Relaxed point defects in ZrPbO4 (P2/c)

Each is one defect in a periodic cell, named by the atoms that it adds and removes. Nearby atoms may have rearranged, and its site needn't be the most stable one. Unless it was free, the lattice is the bulk crystal's, which may come from another functional.

One interstitial Zr atom (O64Pb16Zr17, charge +4), loosely relaxed in r2SCAN:
97
Lattice="9.9986 -5.8835 0.0575 -9.9986 -5.8835 -0.0575 0.0329 -5.8835 -10.7184" pbc="T T T"
O 3.753 -15.199 -10.392
O -1.076 -6.402 -10.39
O -1.25 -15.29 -10.312
O -6.109 -12.284 -10.308
O -1.088 -12.272 -10.309
O 3.863 -12.212 -10.258
O -1.345 -9.424 -10.326
O 3.78 -9.326 -10.324
Zr -4.981 -10.601 -9.464
Pb -2.458 -7.741 -9.464
Zr 0.028 -16.602 -9.382
Pb -2.42 -13.632 -9.385
Pb 2.497 -13.624 -9.397
Zr 0.039 -10.606 -9.394
Zr 5.058 -10.597 -9.318
Pb 2.528 -7.738 -9.309
O 1.336 -15.294 -8.495
O 1.158 -12.269 -8.476
O 6.165 -12.292 -8.476
O -3.797 -12.225 -8.529
O -3.693 -9.346 -8.471
O 1.418 -9.421 -8.445
O 1.131 -6.409 -8.394
O 6.343 -9.338 -8.339
O -6.084 -11.147 -7.733
O -1.044 -11.133 -7.7
O -6.326 -8.226 -7.708
O -1.301 -8.166 -7.673
O -1.326 -14.041 -7.569
O 4.008 -11.174 -7.627
O -1.052 -5.239 -7.62
O 3.748 -8.183 -7.538
Zr -4.912 -12.652 -6.934
Zr -4.911 -7.018 -6.883
Zr 0.096 -12.769 -6.819
Pb -7.544 -9.893 -6.771
Pb -2.454 -9.871 -6.743
Pb 2.608 -9.895 -6.687
Zr -0.04 -6.891 -6.732
Pb 7.508 -9.842 -6.598
O 1.281 -14.113 -5.799
O -3.909 -11.145 -5.775
O -3.637 -8.215 -5.789
O 1.358 -8.226 -5.843
O 6.171 -11.259 -5.715
O 1.226 -11.188 -5.747
O 6.32 -8.038 -5.634
O 1.177 -5.372 -5.622
O -1.054 -12.126 -5.183
O -6.104 -6.662 -5.145
O -6.383 -9.537 -4.979
O -1.223 -9.399 -5.008
O -1.059 -6.445 -4.952
O 3.975 -6.632 -4.921
O 3.822 -9.611 -4.828
O 8.635 -9.336 -4.821
Zr -4.985 -10.63 -4.064
Zr 0.114 -10.646 -4.081
Pb -7.553 -7.832 -4.086
Pb 2.146 -7.516 -4.066
Zr 5.052 -8.256 -4.016
Pb -2.413 -7.828 -4.037
Zr -4.989 -5.399 -4.048
Zr -0.075 -4.771 -3.99
Pb 7.957 -7.453 -3.873
O 6.206 -9.634 -3.156
O 1.402 -9.371 -3.15
O 1.063 -12.353 -3.122
O -3.579 -9.543 -3.149
O 6.077 -6.638 -3.076
O 1.273 -3.533 -3.061
O -3.876 -6.679 -2.97
O 1.068 -6.276 -2.909
O -1.173 -11.302 -2.475
O 3.725 -8.05 -2.393
O -6.327 -8.23 -2.336
O -1.244 -8.249 -2.274
O -6.155 -5.402 -2.334
O -1.192 -5.323 -2.315
O 3.942 -5.28 -2.294
O -1.302 -2.363 -2.181
Pb -2.418 -9.909 -1.359
Pb 2.537 -9.859 -1.38
Pb -2.561 -4.03 -1.364
Zr -0.063 -6.896 -1.251
Pb 2.496 -4 -1.319
Zr 0.092 -1.013 -1.305
Zr -5.058 -7.044 -1.221
Zr 4.946 -6.786 -1.125
O 6.296 -8.188 -0.467
O 1.385 -8.148 -0.505
O 1.079 -11.127 -0.438
O -3.635 -8.243 -0.407
O -3.973 -5.308 -0.437
O 1.083 -5.259 -0.371
O 1.336 -2.299 -0.379
O 6.117 -5.272 -0.336

One interstitial Zr atom (O64Pb16Zr17, charge +3, atomic moments summing to 0.9 μB), loosely relaxed in r2SCAN:
97
Lattice="9.9986 -5.8835 0.0575 -9.9986 -5.8835 -0.0575 0.0329 -5.8835 -10.7184" pbc="T T T"
O 3.761 -15.182 -10.396
O -1.068 -6.401 -10.377
O -1.247 -15.291 -10.314
O -6.099 -12.277 -10.309
O -1.082 -12.277 -10.31
O 3.839 -12.197 -10.257
O -1.385 -9.458 -10.265
O 3.779 -9.316 -10.324
Zr -4.976 -10.592 -9.473
Pb -2.457 -7.738 -9.459
Zr 0.031 -16.598 -9.38
Pb -2.42 -13.627 -9.389
Pb 2.492 -13.619 -9.39
Zr 0.046 -10.605 -9.384
Zr 5.045 -10.604 -9.331
Pb 2.529 -7.73 -9.317
O 1.329 -15.285 -8.488
O 1.163 -12.257 -8.476
O 6.162 -12.298 -8.478
O -3.798 -12.216 -8.533
O 1.424 -9.415 -8.445
O 6.367 -9.37 -8.389
O -3.713 -9.335 -8.449
O 1.141 -6.405 -8.39
O -6.098 -11.131 -7.754
O -1.05 -11.133 -7.705
O -6.332 -8.219 -7.704
O -1.306 -8.172 -7.662
O -1.326 -14.038 -7.583
O 4.02 -11.172 -7.624
O 3.747 -8.178 -7.558
O -1.054 -5.257 -7.631
Zr -4.924 -12.644 -6.94
Zr -4.907 -7.023 -6.881
Zr 0.095 -12.769 -6.812
Pb -7.549 -9.895 -6.768
Pb -2.456 -9.883 -6.733
Pb 2.631 -9.883 -6.684
Zr -0.039 -6.898 -6.733
Pb 7.494 -9.855 -6.62
O 1.288 -14.115 -5.803
O -3.913 -11.157 -5.761
O 1.277 -11.182 -5.756
O -3.641 -8.224 -5.784
O 1.36 -8.232 -5.844
O 6.22 -8.119 -5.751
O 6.165 -11.281 -5.717
O 1.189 -5.391 -5.626
O -0.975 -12.092 -5.211
O -6.105 -6.662 -5.144
O -6.383 -9.541 -4.982
O -1.234 -9.399 -4.996
O -1.046 -6.478 -4.953
O -1.339 -3.54 -4.953
O 3.963 -6.629 -4.935
O 3.827 -9.587 -4.797
Zr 0.121 -10.656 -4.102
Pb -7.552 -7.833 -4.09
Pb 2.166 -7.535 -4.067
Zr -5 -5.374 -4.054
Zr -4.999 -10.643 -4.035
Zr 5.124 -8.217 -4.03
Pb -2.422 -7.828 -4.032
Zr -0.077 -4.785 -3.998
Pb 8.004 -7.466 -3.845
O 1.08 -12.346 -3.119
O 6.191 -9.65 -3.14
O -3.59 -9.54 -3.14
O 1.392 -9.368 -3.148
O 1.282 -3.545 -3.089
O -3.887 -6.675 -2.981
O 5.941 -6.565 -3.026
O 1.07 -6.298 -2.916
O -1.131 -11.265 -2.439
O 3.721 -8.068 -2.401
O -6.333 -8.218 -2.333
O -1.262 -8.238 -2.263
O -6.16 -5.404 -2.329
O -1.198 -5.336 -2.323
O 3.882 -5.261 -2.272
O -1.192 -2.425 -2.071
Pb -2.423 -9.907 -1.353
Pb 2.539 -9.848 -1.39
Pb -2.542 -4.015 -1.359
Zr -0.063 -6.894 -1.259
Pb 2.471 -3.981 -1.315
Zr 0.097 -0.995 -1.305
Zr -5.059 -7.03 -1.232
Zr 4.923 -6.794 -1.136
O 6.298 -8.172 -0.465
O 1.383 -8.144 -0.499
O 1.113 -11.118 -0.405
O -3.631 -8.227 -0.417
O -3.966 -5.294 -0.443
O 1.062 -5.248 -0.378
O 1.335 -2.295 -0.369
O 6.104 -5.269 -0.341

One interstitial Pb atom (O64Pb17Zr16, charge +4), loosely relaxed in r2SCAN:
97
Lattice="9.9986 -5.8835 0.0575 -9.9986 -5.8835 -0.0575 0.0329 -5.8835 -10.7184" pbc="T T T"
O -6.031 -12.326 -10.382
O -1.102 -12.256 -10.447
O -6.305 -9.398 -10.352
O -1.111 -6.381 -10.355
O 3.888 -12.315 -10.308
O -1.284 -15.287 -10.245
O 3.732 -9.401 -10.223
O -1.228 -9.327 -10.233
Pb -2.472 -13.543 -9.458
Zr -4.975 -10.696 -9.454
Pb 2.526 -13.631 -9.369
Zr 0.045 -10.724 -9.394
Pb 2.527 -7.696 -9.368
Zr 0.031 -16.579 -9.341
Zr 5.009 -10.726 -9.343
Pb -2.472 -7.661 -9.336
O -3.657 -9.407 -8.551
O 1.326 -9.404 -8.516
O 6.287 -9.332 -8.508
O 1.362 -15.283 -8.445
O -3.836 -12.267 -8.439
O 1.164 -12.316 -8.429
O 1.085 -6.443 -8.414
O 6.156 -12.258 -8.29
O -1.291 -14.045 -7.675
O -6.056 -11.166 -7.728
O -1.05 -11.244 -7.692
O 3.953 -11.154 -7.589
O -1.339 -8.207 -7.587
O -6.318 -8.121 -7.597
O 3.639 -8.144 -7.596
O -1.107 -5.282 -7.618
Pb -2.524 -9.984 -6.836
Pb -7.411 -9.858 -6.776
Pb 2.446 -9.88 -6.784
Pb 7.481 -9.765 -6.836
Zr 0.086 -12.855 -6.722
Zr -0.001 -6.954 -6.738
Zr -4.98 -6.904 -6.693
Zr 5.008 -6.919 -6.705
O -3.657 -8.229 -5.819
O 1.257 -8.235 -5.785
O 6.399 -8.167 -5.76
O 1.217 -5.365 -5.785
O 1.193 -11.275 -5.749
O -3.895 -11.208 -5.739
O -8.753 -8.386 -5.685
O 6.112 -11.051 -5.612
O -1.303 -9.671 -5.05
O 3.619 -9.338 -5.057
O -1.008 -12.44 -5.004
O 3.877 -6.469 -4.992
O -6.109 -6.362 -4.983
O -6.326 -9.452 -4.937
O -1.117 -6.62 -4.909
O -1.319 -3.714 -4.925
Zr 0.42 -4.678 -4.103
Zr -5.061 -10.806 -4.043
Zr 0.084 -10.807 -4.032
Pb -2.488 -8.261 -4.038
Pb -7.431 -7.74 -4.027
Pb 2.453 -7.74 -4.048
Pb 7.509 -7.669 -3.982
Pb -2.488 -5.288 -4.039
Zr 4.601 -10.561 -3.917
O -3.859 -6.62 -3.167
O 6.34 -9.599 -3.095
O 1.35 -9.454 -3.14
O 1.131 -6.363 -3.094
O 1.143 -12.353 -3.025
O -3.672 -9.674 -3.026
O 6.027 -6.558 -3.014
O 1.405 -3.458 -2.962
O 3.773 -8.384 -2.39
O -1.092 -5.166 -2.405
O -1.081 -11.207 -2.334
O -6.234 -8.233 -2.291
O -1.322 -8.226 -2.254
O -6.193 -5.364 -2.29
O 3.829 -5.391 -2.267
O -1.381 -2.281 -2.259
Zr 0.001 -6.902 -1.383
Pb 2.432 -9.859 -1.3
Zr -4.976 -6.954 -1.338
Zr 4.934 -6.972 -1.295
Zr 0.011 -1.037 -1.312
Pb -2.453 -9.984 -1.238
Pb 2.577 -3.996 -1.233
Pb -2.46 -3.881 -1.182
O -3.639 -8.208 -0.487
O 1.338 -8.122 -0.478
O -3.869 -5.284 -0.456
O 1.069 -5.27 -0.428
O 1.381 -2.261 -0.421
O 1.079 -11.168 -0.347
O 6.309 -8.164 -0.341
O 6.073 -5.363 -0.324

One interstitial Pb atom (O64Pb17Zr16, charge +2), loosely relaxed in r2SCAN:
97
Lattice="9.9986 -5.8835 0.0575 -9.9986 -5.8835 -0.0575 0.0329 -5.8835 -10.7184" pbc="T T T"
O 3.887 -12.404 -10.377
O -6.34 -9.441 -10.356
O -1.062 -6.505 -10.36
O -1.294 -15.358 -10.266
O -5.978 -12.364 -10.343
O -1.075 -12.348 -10.31
O -1.312 -9.462 -10.297
O 3.747 -9.476 -10.235
Zr 0.1 -16.643 -9.469
Zr 5.052 -10.91 -9.52
Zr -4.911 -10.63 -9.519
Pb 2.443 -13.637 -9.377
Zr -0.019 -10.73 -9.38
Pb -2.465 -7.751 -9.369
Pb 2.642 -7.788 -9.356
Pb -2.498 -13.64 -9.344
O 6.202 -9.445 -8.582
O 1.303 -15.309 -8.475
O 1.355 -9.409 -8.475
O -3.869 -12.246 -8.429
O -3.649 -9.415 -8.435
O 1.322 -6.481 -8.419
O 6.068 -12.364 -8.324
O 1.164 -12.268 -8.335
O -0.898 -5.558 -7.881
O -6.115 -10.982 -7.789
O -1.286 -14.029 -7.662
O -6.394 -8.102 -7.656
O -1.064 -11.147 -7.63
O 3.941 -11.037 -7.562
O -1.254 -8.231 -7.627
O 3.765 -8.088 -7.417
Zr 0.125 -6.971 -6.774
Zr -0.051 -12.814 -6.668
Zr -5.035 -12.312 -6.701
Pb 2.25 -9.988 -6.674
Pb -7.558 -9.801 -6.746
Pb -2.431 -9.822 -6.682
Pb 5.25 -9.473 -6.675
Zr -5.032 -7.026 -6.635
Pb 8.042 -10.152 -6.488
O 1.292 -14.075 -5.768
O -3.603 -8.126 -5.769
O 1.079 -5.283 -5.77
O -3.921 -10.963 -5.66
O 1.378 -8.232 -5.745
O 6.237 -7.872 -5.75
O 1.065 -11.267 -5.62
O 5.903 -11.217 -5.599
O -1.102 -6.388 -5.077
O -1.186 -12.282 -4.982
O 3.731 -9.522 -5.012
O -6.308 -9.392 -5.014
O -6.18 -6.499 -4.95
O -1.274 -9.405 -4.916
O 3.821 -6.323 -4.912
O -1.107 -3.403 -4.629
Pb -7.543 -7.789 -4.017
Pb 2.552 -7.765 -4.004
Pb -2.419 -7.722 -4.008
Zr 0.08 -4.879 -3.956
Zr -0.053 -10.74 -3.931
Zr -5.053 -10.593 -3.9
Pb 7.501 -7.745 -3.933
Zr 4.917 -10.836 -3.78
O 1.402 -9.508 -3.154
O 6.299 -9.463 -3.102
O -3.614 -9.421 -3.076
O 1.039 -12.4 -3.043
O -3.897 -6.486 -3.049
O 1.138 -6.505 -3.017
O 6.059 -6.452 -3.042
O 1.36 -3.59 -3.03
O -6.235 -8.356 -2.323
O 3.736 -8.342 -2.304
O -1.255 -8.239 -2.275
O -6.211 -5.471 -2.251
O -1.109 -5.358 -2.304
O -1.107 -11.237 -2.25
O 3.878 -5.378 -2.206
O -1.438 -2.281 -2.141
Zr 5.017 -7.045 -1.366
Pb -2.492 -4.022 -1.374
Pb -2.445 -9.895 -1.323
Pb 2.463 -9.914 -1.325
Zr -4.996 -7.05 -1.331
Zr -0.012 -6.927 -1.306
Pb 2.503 -4.051 -1.263
Zr 0.017 -1.144 -1.309
O -3.89 -5.33 -0.472
O 1.148 -11.289 -0.413
O -3.605 -8.217 -0.441
O 1.293 -8.248 -0.434
O 6.158 -5.41 -0.395
O -3.752 -2.411 -0.366
O 1.387 -2.359 -0.396
O 1.11 -5.351 -0.328

One interstitial Pb atom (O64Pb17Zr16, charge +3, atomic moments summing to 0.9 μB), loosely relaxed in r2SCAN:
97
Lattice="9.9986 -5.8835 0.0575 -9.9986 -5.8835 -0.0575 0.0329 -5.8835 -10.7184" pbc="T T T"
O 3.896 -12.391 -10.357
O -6.332 -9.43 -10.357
O -1.054 -6.507 -10.361
O -1.296 -15.356 -10.259
O -5.993 -12.354 -10.349
O -1.075 -12.369 -10.296
O -1.307 -9.467 -10.307
O 3.753 -9.46 -10.216
Zr 0.095 -16.638 -9.472
Zr 5.063 -10.896 -9.528
Zr -4.912 -10.632 -9.524
Pb 2.446 -13.637 -9.373
Zr -0.027 -10.74 -9.381
Pb -2.459 -7.76 -9.38
Pb 2.621 -7.769 -9.356
Pb -2.495 -13.659 -9.321
O 1.297 -15.311 -8.467
O 6.297 -9.523 -8.475
O 1.344 -9.407 -8.482
O 6.066 -12.378 -8.354
O -3.87 -12.265 -8.432
O -3.646 -9.421 -8.439
O 1.271 -6.471 -8.413
O 1.154 -12.28 -8.323
O -0.979 -5.549 -7.869
O -6.111 -10.98 -7.788
O -1.306 -14.102 -7.605
O -1.071 -11.174 -7.623
O 3.931 -11.034 -7.565
O -1.245 -8.238 -7.637
O -6.387 -8.105 -7.649
O 3.731 -8.043 -7.425
Zr 0.117 -6.985 -6.757
Zr -0.055 -12.829 -6.656
Zr -5.02 -12.289 -6.694
Pb 2.208 -10.015 -6.684
Pb -7.558 -9.802 -6.74
Pb -2.426 -9.822 -6.686
Pb 5.166 -9.437 -6.683
Zr -5.007 -7.022 -6.677
Pb 8.039 -10.165 -6.482
O -3.591 -8.112 -5.782
O 6.266 -7.9 -5.787
O 1.061 -5.277 -5.776
O 1.295 -14.076 -5.747
O 6.019 -11.131 -5.667
O 1.365 -8.243 -5.744
O 1.063 -11.297 -5.603
O -3.912 -10.958 -5.645
O -1.119 -6.373 -5.089
O -1.185 -12.297 -4.97
O 3.713 -9.544 -5.016
O -6.309 -9.39 -5.008
O -6.106 -6.482 -4.977
O -1.267 -9.406 -4.921
O 3.829 -6.333 -4.911
O -1.178 -3.442 -4.705
Pb -7.513 -7.766 -4.026
Pb 2.552 -7.77 -4.007
Pb -2.413 -7.728 -4.011
Zr -0.053 -10.738 -3.92
Zr -5.057 -10.587 -3.886
Pb 7.473 -7.73 -3.936
Zr 0.101 -4.883 -3.942
Zr 4.944 -10.842 -3.782
O 1.4 -9.502 -3.149
O 6.303 -9.454 -3.11
O -3.62 -9.409 -3.07
O -3.884 -6.483 -3.051
O 1.067 -12.389 -3.038
O 1.122 -6.509 -3.037
O 6.045 -6.442 -3.035
O 1.357 -3.581 -3.039
O -6.238 -8.337 -2.324
O 3.734 -8.334 -2.308
O -1.259 -8.239 -2.269
O -6.185 -5.446 -2.261
O -1.106 -5.357 -2.308
O -1.11 -11.243 -2.248
O 3.866 -5.367 -2.196
O -1.405 -2.305 -2.191
Zr 5.005 -7.041 -1.356
Pb -2.489 -4.018 -1.381
Pb -2.446 -9.889 -1.323
Pb 2.469 -9.909 -1.326
Zr -4.983 -7.045 -1.321
Zr -0.012 -6.928 -1.302
Pb 2.501 -4.035 -1.255
Zr 0.016 -1.143 -1.32
O -3.884 -5.333 -0.472
O 1.141 -11.276 -0.408
O -3.633 -8.245 -0.4
O 1.298 -8.242 -0.431
O 6.16 -5.404 -0.4
O -3.735 -2.404 -0.386
O 1.386 -2.351 -0.394
O 1.105 -5.348 -0.329

One interstitial Pb atom (O64Pb17Zr16, charge +1, atomic moments summing to 0.9 μB), loosely relaxed in r2SCAN:
97
Lattice="9.9986 -5.8835 0.0575 -9.9986 -5.8835 -0.0575 0.0329 -5.8835 -10.7184" pbc="T T T"
O 3.898 -12.399 -10.367
O -1.042 -6.511 -10.352
O -1.298 -15.362 -10.266
O -5.974 -12.362 -10.344
O -1.087 -12.357 -10.327
O -1.306 -9.463 -10.312
O -6.346 -9.438 -10.349
O 3.766 -9.478 -10.246
Zr 0.098 -16.64 -9.452
Zr 5.086 -10.899 -9.519
Zr -4.903 -10.62 -9.524
Pb 2.444 -13.624 -9.368
Zr -0.025 -10.739 -9.375
Pb -2.44 -7.763 -9.373
Pb 2.634 -7.784 -9.358
Pb -2.499 -13.645 -9.344
O 6.213 -9.439 -8.557
O 1.277 -9.344 -8.602
O 1.307 -15.299 -8.474
O -3.847 -12.222 -8.437
O -3.638 -9.418 -8.433
O 1.334 -6.451 -8.416
O 6.126 -12.385 -8.346
O 1.155 -12.266 -8.313
O -0.902 -5.555 -7.878
O -6.092 -10.958 -7.792
O -1.297 -14.041 -7.665
O -6.389 -8.095 -7.655
O -1.065 -11.153 -7.616
O 4.058 -11.103 -7.622
O -1.243 -8.237 -7.615
O 3.798 -8.005 -7.456
Pb -7.549 -9.801 -6.752
Zr 0.146 -6.973 -6.778
Zr -5.012 -12.295 -6.704
Pb 2.153 -10.083 -6.718
Pb -2.426 -9.815 -6.672
Pb 5.172 -9.455 -6.668
Zr -5.017 -7.013 -6.662
Zr -0.083 -12.836 -6.634
Pb 7.999 -10.162 -6.496
O 1.286 -14.095 -5.765
O -3.59 -8.106 -5.774
O 6.244 -7.876 -5.777
O 1.089 -5.274 -5.773
O 1.358 -8.198 -5.711
O 5.899 -11.203 -5.594
O -3.911 -10.943 -5.646
O 0.986 -11.357 -5.539
O -1.103 -6.381 -5.079
O -1.241 -12.296 -4.968
O -6.305 -9.385 -5.018
O -6.179 -6.492 -4.967
O 3.783 -9.471 -4.936
O -1.278 -9.405 -4.904
O 3.833 -6.305 -4.918
O -1.119 -3.413 -4.631
Pb -7.548 -7.78 -4.025
Pb 2.555 -7.769 -4.015
Pb -2.413 -7.719 -4.007
Zr 0.083 -4.876 -3.971
Zr -0.063 -10.742 -3.918
Zr -5.058 -10.59 -3.898
Pb 7.474 -7.758 -3.935
Zr 4.908 -10.841 -3.779
O 1.388 -9.509 -3.131
O 6.289 -9.466 -3.087
O -3.609 -9.424 -3.077
O 1.041 -12.405 -3.026
O -3.889 -6.493 -3.039
O 1.143 -6.499 -3.014
O 6.035 -6.46 -3.04
O 1.369 -3.596 -3.037
O -6.218 -8.367 -2.348
O 3.711 -8.321 -2.276
O -1.251 -8.244 -2.27
O -1.108 -5.363 -2.313
O -1.125 -11.259 -2.239
O -6.215 -5.478 -2.248
O 3.881 -5.373 -2.195
O -1.446 -2.287 -2.143
Zr 5.017 -7.05 -1.354
Pb -2.489 -4.033 -1.377
Pb -2.444 -9.898 -1.324
Pb 2.457 -9.912 -1.319
Zr -4.996 -7.055 -1.332
Zr -0.003 -6.929 -1.315
Pb 2.503 -4.052 -1.262
Zr 0.01 -1.147 -1.31
O -3.887 -5.34 -0.475
O 1.139 -11.278 -0.409
O -3.617 -8.231 -0.438
O 1.289 -8.241 -0.418
O 6.189 -5.441 -0.399
O -3.761 -2.44 -0.359
O 1.436 -2.32 -0.45
O 1.109 -5.353 -0.326

O in place of one Zr atom (O65Pb16Zr15, charge +2, atomic moments summing to 1.6 μB), loosely relaxed in r2SCAN:
96
Lattice="9.9986 -5.8835 0.0575 -9.9986 -5.8835 -0.0575 0.0329 -5.8835 -10.7184" pbc="T T T"
O -6.015 -12.376 -10.376
O 3.972 -12.29 -10.376
O -1.12 -6.538 -10.403
O -1.063 -12.342 -10.345
O -1.311 -9.468 -10.319
O 3.764 -9.455 -10.301
O -6.388 -9.449 -10.261
O -0.838 -15.227 -10.109
Pb 2.528 -13.518 -9.47
O 0.013 -15.969 -9.359
Zr -4.995 -10.692 -9.419
Zr 0.031 -10.684 -9.393
Pb 2.589 -7.8 -9.394
Pb -2.484 -7.739 -9.408
Pb -2.478 -13.509 -9.298
Zr 5.062 -10.72 -9.343
O 0.871 -15.217 -8.64
O -3.68 -9.426 -8.485
O 1.373 -9.443 -8.461
O 6.432 -9.441 -8.504
O 6.077 -12.377 -8.381
O -3.919 -12.273 -8.386
O 1.127 -12.336 -8.424
O 1.249 -6.424 -8.323
O -6.188 -11.203 -7.724
O -1.091 -11.189 -7.689
O 3.911 -11.212 -7.666
O -6.462 -8.221 -7.696
O -1.294 -8.214 -7.635
O 3.715 -8.21 -7.595
O -1.343 -5.528 -7.64
O -1.371 -14.032 -7.541
Zr 0.022 -12.776 -6.691
Pb -7.488 -9.903 -6.698
Pb -2.498 -9.892 -6.727
Pb 2.541 -9.9 -6.688
Zr -5.022 -6.969 -6.735
Pb 7.459 -9.867 -6.648
Zr -0.007 -7.005 -6.634
Zr 4.979 -6.911 -6.632
O 1.315 -14.134 -5.827
O -3.915 -11.17 -5.77
O -3.662 -8.203 -5.821
O 1.365 -8.212 -5.775
O 6.302 -8.195 -5.752
O 1.037 -5.29 -5.82
O 1.127 -11.194 -5.73
O 6.074 -11.227 -5.735
O -1.084 -12.343 -4.974
O -6.307 -9.412 -4.969
O -6.118 -6.47 -5.027
O -1.086 -6.494 -4.959
O 3.865 -6.417 -4.953
O -1.312 -9.464 -4.937
O 3.695 -9.457 -4.909
O -1.348 -3.595 -4.949
Zr 5.009 -10.755 -3.997
Zr -4.99 -10.695 -4.047
Zr 0.034 -10.739 -4.011
Pb -7.507 -7.757 -4.046
Pb -2.493 -7.803 -4.021
Pb 2.525 -7.773 -3.991
Pb 7.511 -7.777 -3.99
Zr -0.007 -4.83 -4.017
O 1.376 -9.476 -3.115
O 6.332 -9.468 -3.096
O -3.668 -9.441 -3.103
O -3.856 -6.475 -3.075
O 1.101 -6.464 -3.086
O 1.357 -3.599 -3.124
O 1.086 -12.369 -3.049
O 6.15 -6.429 -3.042
O -6.308 -8.202 -2.273
O -6.047 -5.348 -2.314
O -1.102 -5.316 -2.318
O 3.921 -5.312 -2.291
O -1.328 -2.357 -2.283
O -1.021 -11.172 -2.231
O -1.295 -8.262 -2.207
O 3.719 -8.212 -2.234
Pb -2.474 -9.93 -1.366
Zr -4.948 -6.972 -1.366
Zr 0.002 -6.899 -1.362
Zr 5.045 -6.928 -1.352
Pb -2.526 -4.018 -1.362
Pb 2.554 -9.882 -1.347
Pb 2.525 -4.023 -1.337
Zr -0.061 -1.113 -1.274
O 1.382 -8.167 -0.507
O -3.508 -8.226 -0.405
O 6.28 -8.241 -0.396
O -8.615 -5.543 -0.45
O -3.892 -5.333 -0.373
O 1.129 -5.325 -0.363
O 1.34 -2.364 -0.4
O 6.175 -5.325 -0.329

O in place of one Zr atom (O65Pb16Zr15, charge -2), loosely relaxed in r2SCAN:
96
Lattice="9.9986 -5.8835 0.0575 -9.9986 -5.8835 -0.0575 0.0329 -5.8835 -10.7184" pbc="T T T"
O -6.023 -12.37 -10.389
O 3.956 -12.34 -10.338
O 8.762 -12.335 -10.347
O -1.15 -12.181 -10.332
O 3.663 -9.495 -10.265
O -1.323 -9.439 -10.28
O -6.374 -9.504 -10.208
Pb -2.454 -13.649 -9.445
Pb 2.536 -13.618 -9.414
Zr -4.96 -10.766 -9.428
Zr 0.05 -10.665 -9.42
Zr 5.042 -10.725 -9.381
Pb 2.543 -7.757 -9.392
Pb -2.491 -7.739 -9.426
O -0.057 -16.119 -8.642
O -3.865 -12.375 -8.454
O 1.128 -12.36 -8.464
O 6.485 -9.553 -8.52
O -3.634 -9.464 -8.528
O 6.077 -12.368 -8.395
O 1.36 -9.439 -8.416
O 1.432 -6.518 -8.188
O 0.916 -15.207 -8.073
O -6.02 -11.181 -7.671
O -1.011 -11.157 -7.684
O 3.901 -11.212 -7.673
O -1.447 -13.952 -7.558
O 3.801 -8.272 -7.607
O -6.426 -8.216 -7.648
O -1.317 -8.117 -7.63
O -0.76 -5.054 -7.6
Pb -2.458 -9.905 -6.771
Zr 0.16 -6.983 -6.767
Zr -5.039 -6.941 -6.755
Zr 0.051 -12.856 -6.739
Pb -7.5 -9.998 -6.695
Pb 2.546 -9.892 -6.676
Zr 5.032 -6.942 -6.66
Pb 7.523 -9.831 -6.633
O -3.685 -8.219 -5.888
O 1.357 -14.095 -5.763
O -3.871 -11.191 -5.777
O 1.15 -11.228 -5.759
O 6.106 -11.196 -5.761
O 1.33 -8.274 -5.725
O 6.341 -8.203 -5.706
O 1.197 -5.422 -5.604
O -1.122 -6.417 -5.128
O -1.081 -12.355 -5.041
O -6.303 -9.459 -4.962
O -1.325 -9.496 -5.005
O -6.094 -6.47 -5.031
O 3.9 -6.492 -4.962
O 3.694 -9.45 -4.897
O -1.283 -3.592 -4.914
Pb -2.491 -7.76 -4.163
Zr -4.969 -10.736 -4.062
Pb -7.527 -7.772 -4.052
Zr 0.031 -10.754 -4.044
Zr 5.024 -10.729 -4.004
Pb 2.487 -7.767 -3.95
Zr -0.01 -4.945 -3.967
Pb 7.588 -7.768 -3.943
O -3.672 -9.462 -3.163
O 1.048 -12.388 -3.101
O 1.359 -9.5 -3.124
O 6.372 -9.484 -3.109
O -3.896 -6.496 -3.148
O 6.115 -6.483 -3.052
O 1.345 -3.651 -3.137
O 1.03 -6.559 -2.991
O -1.325 -8.195 -2.487
O -1.111 -11.188 -2.353
O -6.062 -5.292 -2.365
O -6.38 -8.191 -2.264
O -1.138 -5.383 -2.28
O 3.881 -5.318 -2.306
O 3.688 -8.233 -2.193
O -1.296 -2.321 -2.225
Pb -2.457 -9.847 -1.376
Zr -4.997 -6.923 -1.423
Pb -2.474 -3.992 -1.36
Pb 2.486 -9.926 -1.301
Zr 5.017 -6.913 -1.341
Pb 2.452 -4.039 -1.331
Zr -0.153 -7.089 -1.223
Zr 0.003 -0.897 -1.175
O -3.772 -8.22 -0.467
O -8.727 -5.435 -0.522
O 1.418 -8.156 -0.45
O 6.258 -8.24 -0.416
O 1.088 -5.371 -0.377
O -3.898 -5.304 -0.44
O 6.097 -5.281 -0.389
O 1.256 -2.408 -0.367
O -1.169 -8.87 -0.019
